Relaxed structures: amorphous SiO2/HfO2 with an oxide layer of 75% Gd and 25% P

Each slab has the added oxide between SiO2 below and HfO2 above. Learned potentials melted, quenched and relaxed it. DFT then relaxed only its middle, for up to 12 steps.

A slab (Gd6Hf24O110P2Si24), relaxed in r2SCAN:
166
Lattice="10.5 0 0 0 10.5 0 0 0 30" pbc="T T F"
O 4.267 8.167 5.443
O 5.078 5.465 5.497
O 4.216 2.88 5.572
O 3.462 0.288 5.686
O 9.48 2.924 5.883
O 6.843 3.628 5.936
O 1.594 2.156 5.965
Si 5.203 6.975 6.122
O 1.657 8.867 6.082
Si 3.172 1.799 6.242
Si 5.261 3.991 6.197
O 6.788 7.422 6.225
Si 3.259 9.254 6.193
O 10.28 0.239 6.319
O 8.656 5.58 6.406
Si 0.085 1.847 6.515
Si 8.335 3.964 6.51
O 9.494 8.159 6.455
Si 0.212 9.227 6.806
Si 8.275 7.118 6.886
O 4.516 6.729 7.562
O 4.916 3.97 7.809
O 3.715 9.208 7.764
O 3.427 1.845 7.853
O 0.013 2.103 8.116
O 8.313 3.641 8.091
O 0.502 9.185 8.424
O 8.092 7.309 8.507
Si 3.869 7.798 8.562
Si 4.4 2.756 8.782
Si 9.313 2.744 8.984
O 2.362 7.375 8.99
O 5.733 1.923 9.177
Si 0.947 8.013 9.432
O 8.303 1.562 9.491
O 10.325 6.886 9.671
O 4.875 8.006 9.832
Si 8.697 6.788 9.909
O 3.644 3.316 10.12
Si 6.915 1.864 10.252
O 10.149 3.063 10.375
O 8.272 5.311 10.393
O 1.185 0.773 10.789
O 1.929 5.296 10.893
O 1.2 8.663 10.923
O 8.151 7.796 11.032
O 3.499 9.73 11.111
O 6.562 0.609 11.172
O 7.004 3.191 11.15
Si 2.75 4.014 11.308
Si 4.598 8.543 11.338
Si 0.449 2.102 11.432
Si 1.939 10.039 11.519
Si 7.458 4.662 11.682
O 6.06 5.53 11.829
O 1.734 2.926 12.015
O 4.016 7.203 12.125
Gd 1.605 6.839 12.363
O 5.743 9.091 12.367
Si 8.748 7.937 12.538
O 9.301 9.473 12.47
Si 6.164 0.177 12.65
O 9.905 1.557 12.582
O 3.686 4.58 12.603
O 9.991 6.904 12.722
Si 4.791 5.828 12.762
O 8.259 4.6 13.043
O 1.874 10.028 13.103
Si 9.151 0.323 13.311
O 4.999 0.892 13.453
O 7.524 0.521 13.566
O 7.779 7.545 13.743
O 4.96 6.054 14.325
O 1.941 6.726 14.469
Gd 9.264 5.751 14.599
Gd 3.132 0.357 14.736
O 9.807 0.04 14.786
O 0.674 4.293 14.906
Gd 3.026 4.492 15.239
O 3.899 2.417 15.403
Gd 6.152 7.864 15.35
O 10.16 8.065 15.419
Gd 5.952 1.542 15.611
O 5.038 9.889 15.699
P 9.449 9.38 15.812
O 7.952 9.272 15.91
O 6.962 3.461 16.131
O 7.443 5.951 16.106
Hf 1.678 7.499 16.224
O 2.583 9.227 16.151
Si 0.416 4.046 16.522
O 2.944 6.116 16.749
O 9.707 3.052 16.89
P 6.887 4.752 16.913
O 10.396 5.641 16.904
O 1.852 3.53 17.09
O 10.123 9.834 17.095
O 5.44 4.985 17.336
O 5.229 7.828 17.34
O 4.998 1.186 17.538
Hf 4.332 9.643 17.708
O 7.81 4.629 18.179
O 7.811 1.003 18.397
O 2.703 0.691 18.451
Hf 3.684 2.471 18.478
Hf 4.187 6.328 18.454
O 2.966 8.097 18.49
O 8.429 8.02 18.58
Hf 8.978 2.739 18.766
O 3.342 4.496 18.914
Hf 9.268 6.102 18.855
Hf 9.178 9.992 18.895
O 10.268 1.294 19.242
O 0.61 6.567 19.383
O 5.675 9.673 19.36
O 10.214 4.228 19.46
O 5.508 6.694 19.827
O 4.99 2.236 19.905
O 0.354 9.438 19.851
Hf 1.65 4.646 20.033
Hf 1.522 0.736 20.067
Hf 6.523 1.044 20.069
Hf 1.802 8.046 20.125
Hf 6.882 7.987 20.065
O 2.258 2.663 20.263
O 7.937 2.522 20.491
O 8.25 6.405 20.523
O 2.803 6.285 20.568
O 2.8 9.748 20.641
O 7.993 9.82 20.553
O 1.575 0.987 22.181
O 6.824 0.984 22.182
O 1.575 4.485 22.183
O 6.822 4.487 22.183
O 1.574 7.987 22.181
O 6.825 7.982 22.181
O 4.102 0.987 22.383
O 9.354 0.983 22.381
O 4.102 4.489 22.382
O 9.352 4.481 22.383
O 4.103 7.987 22.38
O 9.353 7.984 22.379
Hf 2.992 2.737 22.666
Hf 8.241 2.732 22.667
Hf 2.991 6.238 22.667
Hf 8.242 6.233 22.666
Hf 2.992 9.736 22.666
Hf 8.243 9.735 22.666
Hf 0.33 0.982 23.769
Hf 5.577 0.985 23.769
Hf 0.328 4.481 23.769
Hf 5.577 4.486 23.77
Hf 0.327 7.982 23.768
Hf 5.58 7.985 23.768
O 1.626 2.734 24.139
O 6.872 2.734 24.138
O 1.626 6.236 24.14
O 6.876 6.237 24.141
O 1.626 9.734 24.139
O 6.874 9.737 24.138
O 4.432 2.739 24.195
O 9.684 2.732 24.194
O 4.435 6.239 24.193
O 9.685 6.233 24.191
O 4.434 9.735 24.193
O 9.684 9.733 24.193

A slab (Gd6Hf24O110P2Si24), relaxed in r2SCAN:
166
Lattice="10.5 0 0 0 10.5 0 0 0 30" pbc="T T F"
O 6.141 0.869 5.476
O 4.824 8.987 5.597
O 6.362 3.542 5.703
O 5.346 5.989 5.654
O 8.602 1.873 5.763
O 3.577 0.885 6.097
Si 7.016 2.098 6.103
Si 4.957 0.007 6.204
O 0.947 1.643 6.237
O 10.083 3.88 6.226
O 1.465 5.712 6.331
O 9.335 6.486 6.287
Si 5.143 7.518 6.264
Si 9.977 2.309 6.572
Si 5.979 4.816 6.633
O 6.708 7.78 6.745
Si 10.425 5.354 6.783
Si 2.174 0.802 6.917
O 1.809 9.721 6.889
O 3.753 7.246 7.127
Si 7.979 6.825 7.163
O 7.331 5.355 7.352
Si 2.366 6.455 7.481
O 6.782 2.084 7.716
O 5.356 10.391 7.802
O 5.014 4.557 7.913
O 1.222 7.476 8.027
O 9.706 1.882 8.118
Si 1.21 9.049 8.236
O 10.347 5.186 8.398
O 2.41 1.189 8.513
O 8.545 7.534 8.482
O 10.334 9.829 8.512
Si 6.513 0.741 8.573
O 2.702 5.34 8.608
O 7.905 10.429 8.591
Si 9.359 0.531 8.953
Si 4.13 4.897 9.229
O 2.108 9.387 9.568
Si 2.471 0.422 9.95
Si 0.197 5.19 9.996
O 4.832 6.106 10.049
O 6.128 1.07 10.083
Si 8.432 7.122 10.074
O 7.34 5.933 10.241
O 10.471 3.609 10.419
O 3.643 3.867 10.389
O 9.236 0.919 10.517
O 9.791 6.41 10.57
O 1.345 1.231 10.77
O 1.576 5.512 10.784
O 3.784 0.402 10.861
Si 6.01 5.89 11.132
O 7.982 8.313 11.105
Si 5.296 0.573 11.377
Si 0.767 2.583 11.387
Si 2.696 4.627 11.568
O 7.818 2.799 11.836
O 5.911 4.481 11.943
Si 8.762 1.484 11.951
O 5.854 9.678 11.983
O 1.895 3.352 12.254
O 6.043 7.036 12.291
O 5.429 1.806 12.43
Si 6.91 8.478 12.365
O 10.195 2.117 12.553
Si 6.446 3.077 12.646
O 3.488 5.508 12.587
O 8.148 0.48 12.982
O 7.462 8.547 13.875
Gd 4.961 5.255 14.126
O 6.447 3.463 14.204
O 1.624 0.593 14.455
Gd 0.381 2.563 14.687
O 0.9 4.636 14.917
O 3.445 3.908 14.998
Gd 7.588 0.242 15.069
O 3.517 9.403 15.17
O 8.903 2.161 15.461
O 3.062 6.465 15.545
O 5.695 6.756 15.497
P 2.36 10.322 15.514
Si 2.316 5.004 15.576
Gd 7.741 7.305 15.863
O 9.344 9.687 16.004
O 1.347 9.224 16.149
O 8.405 5.071 16.216
O 10.098 7.357 16.244
Hf 4.356 7.854 16.429
O 6.283 1.432 16.537
O 6.172 9.104 16.467
O 2.77 0.811 16.619
P 10.412 8.787 16.611
Hf 7.662 3.264 16.699
Gd 4.15 2.88 16.867
O 5.856 4.207 17.099
O 2.284 4.477 17.114
O 4.063 9.255 18.034
Gd 9.655 5.709 18.128
O 10.416 8.961 18.125
Hf 5.96 10.341 18.053
O 8.279 1.896 18.239
O 4.556 6.74 18.223
O 7.579 6.96 18.285
O 0.86 0.851 18.408
O 4.48 1.298 18.503
O 1.154 6.784 18.496
O 7.84 9.766 18.532
O 7.965 4.308 18.666
Hf 2.652 0.276 18.837
Hf 6.161 5.409 18.808
Hf 9.533 0.388 18.957
O 3.83 3.935 18.995
Hf 2.115 5.108 19.049
O 0.432 4.29 19.215
Hf 4.255 7.954 19.905
O 5.87 9.171 19.853
Hf 0.66 8.034 20.034
Hf 7.784 8.218 19.966
O 2.434 9.116 19.962
Hf 4.576 2.534 20.149
Hf 7.836 2.785 20.061
O 6.096 3.973 20.224
O 9.5 6.79 20.309
O 6.309 1.449 20.404
O 6.068 6.715 20.447
O 9.585 9.335 20.353
O 2.867 1.396 20.464
O 9.393 1.54 20.532
O 2.729 6.522 20.502
O 0.871 2.637 22.136
O 4.364 2.64 22.134
O 7.872 2.637 22.133
O 0.87 7.886 22.131
O 4.364 7.889 22.131
O 7.872 7.887 22.128
O 0.874 0.11 22.325
O 4.372 0.114 22.325
O 7.874 0.112 22.326
O 0.875 5.359 22.327
O 4.372 5.363 22.326
O 7.874 5.361 22.32
Hf 2.622 1.231 22.618
Hf 6.124 1.229 22.617
Hf 9.624 1.228 22.618
Hf 2.622 6.48 22.617
Hf 6.125 6.479 22.612
Hf 9.625 6.478 22.613
Hf 0.874 3.893 23.72
Hf 4.372 3.896 23.717
Hf 7.875 3.895 23.713
Hf 0.873 9.142 23.715
Hf 4.372 9.145 23.715
Hf 7.874 9.141 23.714
O 2.622 2.604 24.09
O 6.122 2.604 24.085
O 9.624 2.601 24.088
O 2.625 5.046 24.147
O 6.126 5.044 24.14
O 9.622 5.044 24.142
O 9.622 7.85 24.083
O 2.62 7.853 24.086
O 6.123 7.852 24.08
O 2.624 10.295 24.144
O 6.123 10.293 24.143
O 9.624 10.291 24.145

A slab (Gd6Hf24O110P2Si24), relaxed in r2SCAN:
166
Lattice="10.5 0 0 0 10.5 0 0 0 29" pbc="T T F"
O 1.266 4.502 5.012
O 0.423 7.21 5.121
O 9.204 5.132 5.189
O 2.024 1.841 5.338
O 6.231 4.824 5.377
O 7.524 7.031 5.446
O 1.295 9.807 5.405
O 6.347 9.361 5.527
Si 0.225 5.643 5.577
O 9.134 9.117 5.56
O 3.734 3.728 5.721
Si 2.143 3.384 5.841
Si 7.704 5.474 5.784
Si 0.193 8.676 5.846
O 3.873 10.435 5.929
Si 7.675 8.526 6.007
Si 2.305 0.413 6.071
Si 4.957 4.532 6.406
Si 5.14 9.681 6.602
O 4.251 5.845 7.044
O 0.579 5.734 7.17
O 7.866 5.01 7.332
O 4.654 8.32 7.341
O 1.551 3.405 7.383
O 0.396 8.59 7.437
O 5.615 3.677 7.622
O 7.579 8.41 7.633
O 2.048 0.667 7.655
O 5.914 10.472 7.804
O 7.849 2.363 8.072
Si 4.088 7.032 8.131
Si 7.139 3.821 8.152
Si 1.022 4.642 8.295
O 2.556 7.418 8.482
Si 7.001 9.549 8.627
Si 1.189 8.236 8.785
O 10.379 1.365 8.974
Si 1.366 0.698 9.103
O 8.255 10.438 9.05
Si 8.759 1.465 9.16
O 2.186 5.092 9.37
O 0.03 4.204 9.537
O 4.818 6.582 9.507
O 0.116 7.394 9.638
O 1.351 9.637 9.594
O 7.207 4.276 9.692
O 6.142 8.992 9.882
O 2.377 1.486 10.109
O 8.423 1.898 10.675
Si 1.249 4.659 10.659
O 8.461 6.385 10.784
Si 7.54 5.079 11.034
Si 9.927 6.993 11.017
Si 4.791 6.349 11.127
O 3.744 10.015 11.101
Si 5.232 9.325 11.183
Si 3.058 0.97 11.505
O 6.115 5.554 11.607
O 0.451 5.827 11.552
O 3.462 5.693 11.729
O 1.784 3.685 11.766
O 4.818 7.867 11.809
O 8.352 4.086 12.081
O 9.921 8.241 12.081
O 6.119 10.289 12.089
O 4.327 1.779 12.208
Si 8.373 2.414 12.19
O 1.81 0.81 12.537
O 6.999 2.008 12.937
O 9.817 2.14 12.929
Si 5.652 1.053 13.035
Gd 2.762 7.507 13.36
Hf 3.095 4.335 13.452
Si 0.822 1.597 13.602
Gd 10.329 4.562 13.632
P 9.757 7.981 13.674
O 9.297 6.541 13.757
O 1.726 5.623 14.003
O 1.47 2.994 14.099
O 4.263 6.042 14.11
O 0.668 8.18 14.238
O 8.757 8.918 14.296
O 5.215 0.496 14.439
O 0.502 0.613 14.81
O 4.201 3.623 14.88
O 3.307 8.218 15.285
O 9.138 4.094 15.374
Hf 4.496 6.568 15.975
O 5.871 8.006 16.051
O 2.87 1.68 16.173
Gd 4.557 10.034 16.324
Gd 7.973 8.602 16.393
Gd 1.296 7.931 16.627
Hf 1.115 0.959 16.71
O 7.965 2.379 16.749
Hf 4.155 3.046 16.749
P 9.138 3.366 16.69
O 10.485 2.668 16.931
O 2.722 6.266 16.988
O 9.535 7.168 17.11
O 5.322 1.541 17.178
O 5.253 5.059 17.216
O 2.358 9.767 17.151
O 10.067 10.128 17.504
O 6.786 9.957 17.734
O 8.99 4.399 17.868
Hf 6.971 1.555 18.354
O 3.219 3.651 18.504
O 1.955 1.171 18.567
O 6.792 7.037 18.671
Hf 8.992 6.636 18.934
O 1.636 7.952 18.922
O 4.459 8.965 18.874
O 8.931 1.843 19.13
O 6.259 3.178 19.104
Hf 5.93 5.121 19.137
Gd 2.342 5.841 19.102
Hf 2.543 9.732 19.255
O 8.624 8.498 19.386
Hf 9.465 10.329 19.393
Hf 6.331 8.907 19.451
Hf 9.548 3.64 19.766
O 0.112 5.601 19.779
Hf 2.638 2.363 19.89
O 7.379 0.18 20.041
O 0.786 2.981 20.096
O 7.866 5.24 20.05
O 4.302 5.719 20.081
O 3.86 0.693 20.163
O 0.717 10.448 20.199
O 2.397 4.193 21.719
O 5.9 4.185 21.722
O 9.397 4.188 21.719
O 2.392 9.439 21.719
O 5.898 9.436 21.724
O 9.388 9.439 21.722
O 2.397 1.463 21.92
O 5.897 1.46 21.927
O 9.395 1.464 21.923
O 2.395 6.715 21.904
O 5.894 6.709 21.912
O 9.392 6.713 21.909
Hf 0.644 0.349 22.208
Hf 4.145 0.349 22.215
Hf 7.646 0.346 22.215
Hf 0.643 5.598 22.197
Hf 4.143 5.596 22.202
Hf 7.644 5.594 22.202
Hf 2.397 2.935 23.305
Hf 5.899 2.931 23.309
Hf 9.399 2.934 23.307
Hf 2.393 8.179 23.298
Hf 5.895 8.177 23.302
Hf 9.393 8.178 23.301
O 0.648 1.783 23.736
O 4.146 1.783 23.741
O 7.648 1.781 23.743
O 0.646 4.224 23.67
O 4.144 4.222 23.674
O 7.649 4.222 23.677
O 0.645 7.028 23.724
O 4.141 7.027 23.728
O 7.644 7.025 23.729
O 0.64 9.468 23.673
O 4.14 9.467 23.677
O 7.643 9.466 23.682

A slab (Gd6Hf24O110P2Si24), relaxed in r2SCAN:
166
Lattice="10.5 0 0 0 10.5 0 0 0 30" pbc="T T F"
O 4.432 2.27 5.334
O 1.666 3.479 5.451
O 6.175 0.134 5.619
O 9.395 3.806 5.678
O 7.003 2.709 5.752
O 8.606 9.774 6.003
Si 5.783 1.675 6.061
Si 3.135 2.977 6.067
O 7.207 5.324 6.294
O 6.801 7.912 6.276
O 0.163 8.031 6.326
Si 0.353 3.848 6.402
Si 7.929 3.869 6.404
Si 7.053 9.508 6.445
O 0.58 0.2 6.559
O 3.737 4.37 6.632
Si 10.016 9.482 6.742
O 2.503 6.864 6.779
O 0.433 5.36 7.019
O 2.725 1.775 7.072
Si 6.63 6.561 7.181
Si 0.928 6.899 7.232
Si 3.577 5.791 7.378
O 0.365 2.667 7.549
O 5.041 6.431 7.469
Si 1.262 1.297 7.562
O 5.627 1.62 7.695
O 8.175 3.65 7.991
O 6.676 9.743 8.018
O 9.646 9.429 8.31
O 7.392 6.573 8.625
Si 6.426 0.661 8.753
O 2.892 5.455 8.809
O 0.65 7.372 8.787
O 1.536 0.612 8.991
O 7.923 1.244 9.016
Si 8.187 2.797 9.376
Si 10.257 8.529 9.524
O 4.669 3.982 9.802
O 5.506 0.389 10.02
Si 3.33 4.785 10.142
O 9.545 2.773 10.234
Si 7.876 6.732 10.217
O 8.952 7.942 10.291
O 7.017 3.226 10.42
Si 1.536 0.266 10.558
O 0.671 9.371 10.59
O 2.134 3.978 10.916
O 8.717 5.516 10.999
O 3.067 0.136 11.095
Si 5.568 3.47 11.055
O 6.623 6.897 11.245
Si 4.621 0.631 11.345
O 3.323 6.009 11.25
O 0.855 1.412 11.47
O 4.786 2.212 11.684
Si 10.017 2.293 11.711
O 0.681 6.11 11.736
Si 2.051 5.272 11.979
O 5.514 4.652 12.13
Si 9.81 5.387 12.197
O 10.138 3.787 12.514
Si 5.881 6.186 12.54
O 5.18 10.319 12.587
O 9.146 1.564 12.837
O 4.748 7.148 13.106
O 2.222 4.835 13.477
O 9.515 5.932 13.71
O 6.782 5.84 13.871
Gd 4.309 9 13.883
O 7.015 3.16 14.296
Gd 9.086 2.826 14.575
Si 6.574 4.582 14.914
O 2.18 9.504 14.864
O 1.484 1.614 15.291
Gd 2.358 4.12 15.385
O 5.803 9.053 15.518
O 5.115 4.635 15.648
Hf 9.362 6.126 15.641
O 8.276 7.804 15.676
P 2.182 0.358 15.78
O 3.696 0.661 15.903
O 7.907 4.876 15.912
O 2.615 6.395 15.92
O 0.181 4.473 16.023
Si 6.924 8.256 16.385
Hf 1.836 8.094 16.483
O 9.234 2.128 16.863
Gd 5.599 0.432 16.98
O 1.574 10.221 17.03
O 0.068 7.399 17.13
O 6.783 2.258 17.182
Gd 4.445 5.894 17.304
O 6.359 7.01 17.294
O 2.533 3.786 17.69
O 3.37 8.179 17.707
O 7.064 9.301 17.671
P 8.096 2.327 17.917
Gd 0.322 3.275 18.054
O 8.47 3.61 18.663
O 8.234 1.141 18.895
O 4.703 1.205 18.878
O 4.871 4.33 18.881
O 8.545 6.411 19.029
O 1.653 1.777 19.171
Hf 3.479 2.841 19.189
O 1.617 6.482 19.163
Hf 10.266 7.584 19.244
Hf 6.948 7.802 19.259
O 4.963 6.993 19.443
Hf 3.053 7.939 19.672
O 1.16 9.039 19.692
O 8.836 8.872 19.823
O 10.453 4.202 20.16
O 6.415 9.47 20.284
Hf 8.352 0.165 20.621
Hf 1.61 0.359 20.562
Hf 8.473 5.05 20.553
Hf 5.138 5.29 20.647
O 3.446 9.607 20.6
Hf 5.06 0.36 20.697
O 3.172 4.141 20.711
O 6.771 4.178 20.805
Hf 1.515 5.269 20.77
O 10.217 0.944 21.07
O 3.316 1.536 21.139
O 10.297 6.628 21.104
O 6.899 6.661 21.061
O 6.777 1.34 21.212
O 3.189 6.65 21.224
O 1.519 0.185 22.777
O 5.02 0.189 22.777
O 8.527 0.185 22.778
O 1.518 5.435 22.778
O 5.017 5.438 22.776
O 8.527 5.436 22.778
O 1.518 2.713 22.973
O 5.015 2.716 22.97
O 8.516 2.714 22.975
O 1.515 7.963 22.977
O 5.015 7.965 22.974
O 8.512 7.962 22.976
Hf 3.266 1.602 23.261
Hf 6.765 1.604 23.262
Hf 10.267 1.6 23.261
Hf 3.264 6.853 23.263
Hf 6.763 6.852 23.264
Hf 10.264 6.85 23.264
Hf 1.518 4.187 24.362
Hf 5.016 4.188 24.361
Hf 8.519 4.187 24.362
Hf 1.516 9.438 24.363
Hf 5.016 9.438 24.362
Hf 8.516 9.437 24.363
O 3.265 0.233 24.733
O 6.768 0.232 24.732
O 10.268 0.231 24.735
O 3.266 5.483 24.735
O 6.767 5.481 24.733
O 10.268 5.481 24.737
O 3.268 3.041 24.787
O 6.764 3.042 24.786
O 10.268 3.041 24.785
O 3.266 8.293 24.788
O 6.762 8.291 24.79
O 10.263 8.29 24.787

A slab (Gd6Hf24O110P2Si24), relaxed in r2SCAN:
166
Lattice="10.5 0 0 0 10.5 0 0 0 29" pbc="T T F"
O 7.487 4.775 5.127
O 4.785 4.361 5.236
O 6.222 2.207 5.399
O 2.153 3.563 5.596
O 9.976 4.324 5.56
O 9.567 6.902 5.592
Si 6.265 3.812 5.685
O 1.538 8.068 5.812
O 0.274 1.742 5.886
Si 8.825 5.439 5.89
O 9.984 9.557 5.981
O 6.051 10.086 5.959
O 8.296 1.01 6.053
Si 0.625 3.317 6.13
Si 3.409 4.463 6.119
O 2.889 5.972 6.141
O 4.306 8.141 6.216
Si 10.488 8.053 6.33
Si 6.728 1.001 6.383
Si 9.77 0.587 6.474
Si 2.859 7.511 6.581
Si 5.507 8.925 6.962
O 6.395 3.799 7.306
O 8.242 5.737 7.376
O 6.797 7.999 7.4
O 0.604 3.731 7.685
O 3.838 4.085 7.653
O 6.477 1.127 8.011
O 0.049 7.833 7.982
O 9.853 0.628 8.081
Si 7.15 6.618 8.193
O 2.609 7.785 8.164
Si 5.287 4.387 8.315
O 4.895 9.647 8.281
O 5.663 5.964 8.381
Si 1.313 8.218 8.938
O 1.346 9.828 8.943
Si 5.875 0.131 9.112
Si 0.363 3.79 9.318
Si 10.45 10.473 9.422
O 7.831 7.177 9.572
O 7.036 9.723 9.73
O 5.108 3.803 9.786
O 9.63 2.89 9.89
O 0.168 5.266 10.011
O 9.519 9.29 10.041
O 1.651 3.097 10.078
Si 8.061 8.637 10.246
O 5.158 0.856 10.329
O 1.516 7.679 10.449
O 0.411 0.827 10.702
O 7.314 3.014 10.686
O 3.518 9.387 10.856
Si 1.517 1.899 11.14
Si 6.041 3.87 11.1
Si 8.781 2.925 11.326
Si 4.163 0.263 11.454
O 2.959 1.336 11.461
O 6.359 5.367 11.537
Si 2.649 8.199 11.49
Si 10.341 5.476 11.639
O 7.733 8.477 11.857
O 9.236 4.342 12.009
O 3.67 7.066 12.032
O 9.737 6.944 12.054
O 5.338 3.051 12.338
O 8.772 1.752 12.428
O 1.139 5.302 12.55
O 0.925 2.305 12.675
Gd 5.792 6.99 12.716
O 1.872 8.566 12.875
O 4.833 10.453 12.871
Si 8.876 7.957 12.97
O 2.934 3.385 13.396
Si 4.581 3.63 13.608
O 9.672 9.206 13.658
O 4.639 5.218 13.792
Gd 2.47 6.269 13.802
P 1.909 2.303 13.865
O 2.443 0.877 14.029
O 7.873 7.202 14.007
Gd 8.774 0.85 14.387
Hf 1.249 9.375 14.579
Gd 4.572 0.304 14.977
O 4.754 2.76 14.963
O 5.375 7.551 14.98
O 1.38 2.81 15.193
O 0.812 7.543 15.262
O 6.83 0.233 15.415
O 8.979 2.803 15.487
O 3.041 9.009 15.479
O 0.309 0.354 15.563
O 7.509 4.86 15.661
Hf 7.032 6.791 15.874
O 3.072 5.793 16.018
P 8.678 4.051 16.268
Hf 3.454 3.756 16.398
O 9.915 4.997 16.37
Hf 4.022 7.531 16.601
O 3.193 1.484 16.693
O 8.57 7.646 16.746
Hf 10.348 6.904 16.829
Hf 1.103 1.48 17.079
O 5.05 9.5 17.383
Hf 6.88 10.49 17.406
O 8.85 0.131 17.468
O 5.828 6.96 17.48
O 4.785 4.094 17.598
O 1.875 3.427 17.653
O 8.288 3.721 17.704
O 5.732 1.412 18.07
O 1.917 10.338 18.104
Hf 3.881 0.552 18.396
O 0.667 7.521 18.452
O 3.384 7.656 18.508
O 10.452 1.878 18.755
Hf 9.118 0.283 19.384
Gd 5.7 3.287 19.391
Gd 5.465 8.121 19.435
Hf 1.869 8.757 19.436
O 7.251 9.649 19.409
O 3.51 2.062 19.565
Hf 9.052 3.475 19.586
Hf 2.22 3.606 19.64
O 7.934 1.837 19.729
O 0.335 4.409 20.031
O 3.802 9.717 19.989
O 7.43 4.571 20.074
O 3.751 4.69 20.081
O 0.267 9.847 20.105
O 2.063 3.297 21.69
O 5.565 3.294 21.688
O 9.06 3.296 21.687
O 2.067 8.547 21.694
O 5.561 8.545 21.688
O 9.062 8.545 21.691
O 2.062 0.575 21.886
O 5.561 0.573 21.887
O 9.062 0.572 21.884
O 2.063 5.825 21.884
O 5.563 5.822 21.882
O 9.063 5.824 21.885
Hf 0.312 4.712 22.172
Hf 3.812 4.71 22.171
Hf 7.312 4.71 22.171
Hf 0.312 9.962 22.175
Hf 3.811 9.96 22.176
Hf 7.31 9.96 22.172
Hf 2.062 2.048 23.274
Hf 5.562 2.048 23.275
Hf 9.061 2.048 23.272
Hf 2.064 7.296 23.276
Hf 5.563 7.297 23.273
Hf 9.063 7.297 23.276
O 0.309 3.344 23.646
O 3.813 3.343 23.646
O 7.312 3.344 23.649
O 7.31 8.594 23.647
O 0.311 0.903 23.699
O 3.81 0.901 23.701
O 7.312 0.902 23.697
O 3.814 6.149 23.697
O 0.314 6.151 23.699
O 7.313 6.151 23.697
O 0.311 8.593 23.65
O 3.816 8.592 23.652
